Relaxed point defects in HfSi (Pnma)

Each is one defect in a periodic cell, named by the atoms that it adds and removes. Nearby atoms may have rearranged, and its site needn't be the most stable one. Unless it was free, the lattice is the bulk crystal's, which may come from another functional.

Y in place of one Hf atom (Hf23Si24Y), relaxed in r2SCAN:
48
Lattice="6.8684 -3.7717 -5.2262 13.7368 -7.5434 0 -6.8684 -7.5434 0" pbc="T T T"
Hf 8.067 -14.145 -4.573
Hf 14.944 -14.141 -4.566
Y 1.199 -10.371 -4.577
Hf 8.07 -10.368 -4.567
Hf 14.949 -10.374 -4.567
Hf 8.079 -6.598 -4.56
Si 10.007 -16.021 -4.502
Si 3.18 -12.283 -4.5
Si 9.999 -12.257 -4.505
Si 16.88 -12.258 -4.498
Si 3.177 -8.46 -4.505
Si 10.006 -8.492 -4.498
Si 6.571 -12.256 -3.35
Si 13.444 -8.496 -3.35
Hf 11.504 -14.122 -3.273
Si 13.447 -12.251 -3.338
Hf 4.653 -10.368 -3.269
Hf 11.507 -10.375 -3.27
Si -0.328 -8.457 -3.321
Si 6.576 -8.484 -3.334
Hf 4.637 -6.6 -3.257
Hf 11.516 -6.619 -3.277
Si 6.543 -4.737 -3.315
Hf 4.626 -2.825 -3.266
Hf 9.111 -16.034 -1.966
Hf 9.107 -12.252 -1.969
Hf 9.098 -8.489 -1.953
Hf 2.231 -4.716 -1.953
Si 7.143 -14.146 -1.944
Hf 2.228 -12.272 -1.947
Si 0.278 -10.377 -1.858
Si 7.164 -10.374 -1.887
Si 14.041 -10.369 -1.884
Hf 2.225 -8.478 -1.949
Si 0.292 -6.593 -1.883
Si 7.16 -6.61 -1.878
Hf 5.639 -12.245 -0.671
Si 3.719 -10.37 -0.735
Si 10.603 -10.37 -0.727
Hf -1.2 -8.485 -0.652
Hf 5.658 -8.492 -0.655
Hf 12.515 -8.501 -0.667
Si -3.109 -6.595 -0.738
Si 3.722 -6.607 -0.721
Si 10.601 -6.603 -0.726
Hf -1.187 -4.701 -0.657
Si 3.737 -2.836 -0.725
Hf 5.652 -4.729 -0.646
